Relaxed point defects in Al7Cu3Ni (R3m)

Each is one defect in a periodic cell, named by the atoms that it adds and removes. Nearby atoms may have rearranged, and its site needn't be the most stable one. Unless it was free, the lattice is the bulk crystal's, which may come from another functional.

One interstitial He atom (Al21Cu9HeNi3), relaxed in r2SCAN with the lattice free:
34
Lattice="0 2.3477 -11.6489 0 -9.3326 11.6607 -6.1202 -22.1576 23.3272" pbc="T T T"
Cu -0.051 0.055 -7.648
Al -0.013 0.024 -5.153
Al -0.042 -2.267 -3.452
Al -0.04 -4.623 -1.864
Cu -2.083 -5.776 -0.9
Cu -0.042 -2.284 -0.914
Al -0.043 -6.945 0.021
Ni -2.083 -8.109 0.574
Ni -0.041 -4.615 0.576
Al -0.039 -2.285 1.572
Al -2.083 -8.129 3.049
Al -0.042 -4.633 3.078
Al -2.083 -10.475 4.836
Al -0.01 -6.922 4.832
He -2.083 -8.116 5.666
Al -2.083 -12.745 6.516
Cu -0.05 -6.956 7.35
Cu -4.115 -13.941 7.361
Cu -2.083 -10.436 7.356
Al -2.083 -8.105 8.237
Al -4.126 -13.956 9.796
Al -2.083 -10.469 9.787
Al -4.122 -16.277 11.682
Al -2.083 -12.785 11.675
Al -4.127 -18.603 13.245
Al -2.083 -15.104 13.241
Al -4.123 -20.951 14.75
Cu -4.115 -18.61 15.673
Cu -2.083 -15.132 15.667
Al -4.156 -16.255 16.493
Al -4.153 -18.641 18.168
Al -4.123 -20.933 19.869
Cu -4.124 -20.949 22.407
Ni -4.124 -23.28 23.898
